Relaxed point defects in Sb2TeSe2 (R3m)

Each is one defect in a periodic cell, named by the atoms that it adds and removes. Nearby atoms may have rearranged, and its site needn't be the most stable one. Unless it was free, the lattice is the bulk crystal's, which may come from another functional.

One Sb vacancy (Sb23Se24Te12), relaxed in r2SCAN+rVV10:
59
Lattice="-12.3482 0 0 -2.058 -8.3174 -9.8929 -10.2901 -22.5759 -9.8929" pbc="T T T"
Te -20.578 -28.479 -17.991
Te -16.477 -28.479 -17.986
Te -12.357 -28.485 -17.98
Se -12.34 -26.234 -15.055
Se -20.572 -26.12 -15.025
Se -16.479 -26.128 -15.028
Se -14.383 -22.653 -15.025
Se -18.521 -22.611 -15.016
Se -10.298 -22.599 -14.995
Sb -18.41 -20.151 -13.561
Sb -14.504 -20.106 -13.557
Sb -20.58 -23.777 -13.511
Sb -16.449 -23.787 -13.53
Sb -12.354 -23.785 -13.521
Sb -10.276 -20.195 -13.425
Se -20.645 -21.382 -11.714
Se -16.464 -21.399 -11.681
Se -12.285 -21.417 -11.728
Se -18.572 -17.868 -11.67
Se -14.361 -17.879 -11.699
Se -10.303 -17.873 -11.681
Se -16.465 -14.208 -11.651
Se -12.338 -14.223 -11.683
Se -8.246 -14.234 -11.686
Sb -16.458 -19.026 -9.884
Sb -12.384 -18.988 -9.926
Sb -8.213 -18.983 -9.942
Sb -18.509 -15.458 -9.895
Sb -14.425 -15.436 -9.892
Sb -16.461 -11.942 -9.933
Sb -12.363 -11.871 -9.858
Sb -8.219 -11.897 -9.885
Sb -10.291 -15.45 -9.842
Sb -10.29 -8.304 -9.773
Sb -6.149 -8.344 -9.776
Sb -2.081 -8.29 -9.792
Te -12.368 -16.66 -8.121
Te -8.22 -16.653 -8.118
Te -16.466 -16.629 -8.121
Te -14.413 -13.107 -8.11
Te -10.29 -13.083 -8.092
Te -6.168 -13.091 -8.115
Te -8.231 -9.513 -8.062
Te -12.366 -9.507 -8.04
Te -4.106 -9.512 -8.043
Se -10.385 -10.608 -5.157
Se -6.08 -10.639 -5.159
Se -14.405 -10.764 -5.098
Se -12.291 -7.062 -5.124
Se -8.233 -7.124 -5.149
Se -4.174 -7.084 -5.13
Sb -10.38 -8.26 -3.724
Sb -6.071 -8.283 -3.732
Sb -12.343 -4.853 -3.689
Sb -4.119 -4.874 -3.696
Sb -8.235 -4.754 -3.623
Se -8.233 -2.378 -1.807
Se -12.335 -2.317 -1.761
Se -4.12 -2.34 -1.764
